Relaxed surfaces of Y4Sb3O (C2/m)

Miller indices refer to the conventional cell with roughly a = 14.1 Å, b = 4.3 Å, c = 7.4 Å, beta = 100.0°. A slab's termination, or an adsorbate's site, needn't be the most stable one. Unless it was free, the lattice is the bulk crystal's, which may come from another functional.

A (201) slab (6 O, 18 Sb and 24 Y atoms), relaxed in r2SCAN with the first 18 atoms held:
48
Lattice="8.6025 0 0 -2.1506 10.9201 0 0 0 28.619" pbc="T T F"
O 2.151 5.286 12.09
O 6.452 5.286 12.09
Y 0 7.263 12.716
Y 4.301 7.263 12.716
Sb 2.151 9.373 13.044
Sb 6.452 9.373 13.044
Y 2.151 0.283 14.265
Y 6.452 0.283 14.265
Sb 0 2.469 14.31
Sb 4.301 2.469 14.31
Y 2.151 4.655 14.355
Y 6.452 4.655 14.355
Sb 0 6.485 15.575
Sb 4.301 6.485 15.575
Y 2.151 8.596 15.903
Y 6.452 8.596 15.903
O 0 10.572 16.529
O 4.301 10.572 16.529
O 0.003 0.798 8.277
Y 6.828 2.045 8.379
Y 1.772 2.056 8.379
Sb 4.303 3.981 8.48
Sb -0.007 4.384 8.542
Sb 4.289 8.113 9.642
Sb 0.005 8.061 9.679
Y 2.229 5.933 9.909
Y 6.369 5.945 9.903
Y 6.463 10.269 9.987
Y 2.13 10.147 10.273
Sb 2.121 1.272 11.176
Sb 6.471 1.256 11.171
Y 4.305 3.319 11.449
Y -0.019 3.53 11.553
Y 0.019 1.409 17.066
Y 4.298 1.619 17.17
Sb 2.132 3.682 17.448
Sb 6.481 3.666 17.443
Y 4.322 5.711 18.346
Y -0.011 5.59 18.632
Y 0.083 9.914 18.716
Y 4.223 9.925 18.71
Sb 6.447 7.798 18.94
Sb 2.163 7.745 18.977
Sb 0.007 0.555 20.077
Sb 4.3 0.957 20.139
Y 1.775 2.893 20.24
Y 6.83 2.882 20.24
O -0.003 4.14 20.342

A (201) slab (3 O, 9 Sb and 12 Y atoms), relaxed in r2SCAN with the first 8 atoms held:
24
Lattice="4.3013 0 0 -2.1506 10.9201 0 0 0 27.9927" pbc="T T F"
O 2.151 5.286 12.09
Y 0 7.263 12.716
Sb 2.151 9.373 13.044
Y 2.151 0.283 14.265
Sb 0 2.469 14.31
Y 2.151 4.655 14.355
Sb 0 6.485 15.575
Y 2.151 8.596 15.903
O 0 0.622 8.302
Y 2.151 1.657 8.334
Sb 0 4.042 8.573
Sb 0 7.976 9.682
Y 2.151 5.819 9.886
Y 2.151 10.163 9.931
Sb 2.151 1.117 11.212
Y 0 3.2 11.454
O 0 10.54 16.509
Y 0 1.61 17.161
Sb 2.151 3.71 17.514
Y 0 5.731 18.435
Y 0 9.946 18.683
Sb 2.151 7.816 18.957
Sb 0 0.767 20.109
Y 2.151 2.808 20.311

A (001) slab (4 O, 12 Sb and 16 Y atoms), relaxed in r2SCAN with the first 14 atoms held:
32
Lattice="7.2304 0 0 2.5587 8.2132 0 0 0 29.3463" pbc="T T F"
Y 4.908 0.723 12.533
Y 6.188 4.83 12.533
Sb 3.46 3.427 12.776
Sb 4.74 7.534 12.776
Y 1.076 1.917 13.882
Y 2.356 6.024 13.882
O 5.837 0.434 14.673
O 7.117 4.541 14.673
Y 4.648 3.057 15.465
Y 5.927 7.164 15.465
Sb 2.264 1.547 16.571
Sb 3.543 5.654 16.571
Y 6.767 0.144 16.813
Y 8.046 4.251 16.813
O 6.421 0.22 8.345
Sb 3.013 1.378 8.424
Y 5.819 2.298 8.498
Y 7.233 7.172 8.516
Sb 4.83 5.243 8.771
Y 3.392 7.883 9.73
Y 2.428 3.84 10.059
Sb 7.141 2.302 11.139
Sb 8.365 6.381 11.147
Sb 5.813 2.673 18.208
Sb 7.148 6.807 18.2
Y 3.296 1.134 19.287
Y 4.891 5.304 19.616
Sb 3.453 7.944 20.576
Y 7.135 2.676 20.849
Y 8.281 6.016 20.83
Sb 2.711 3.597 20.922
O 6.533 4.754 21.001

A (31-1) slab (4 O, 12 Sb and 16 Y atoms), relaxed in r2SCAN with the first 16 atoms held:
32
Lattice="8.3638 0 0 -3.8417 8.2964 0 0 0 24.3557" pbc="T T F"
O 0 0 10.675
Sb 4.182 0 10.675
Y 6.736 1.697 10.665
Y 2.105 2.12 10.695
Sb 4.458 4.03 10.681
Sb 0.064 4.267 10.669
Y 2.417 6.177 10.655
Y -2.214 6.6 10.685
Y 0.107 0.02 13.66
Y 3.839 0.442 13.691
O 2.212 2.139 13.68
Sb 6.394 2.139 13.68
Y 0.585 3.836 13.67
Y 4.317 4.259 13.7
Sb -1.693 6.169 13.687
Sb 2.276 6.406 13.674
Sb -1.951 6.28 7.202
Sb 6.164 1.94 7.39
Sb 2.05 2.162 7.457
Y 3.99 0.03 7.76
Y -0.196 3.962 7.776
Y 4.022 4.515 7.845
Y 4.329 8.159 8.223
O 3.053 6.378 8.471
O 3.681 4.057 15.884
Y 2.406 2.277 16.133
Y 2.712 5.921 16.511
Y 6.586 2.109 16.595
Y -1.434 6.473 16.58
Sb -3.679 8.274 16.899
Sb 4.412 0.2 16.966
Sb 0.322 4.156 17.153
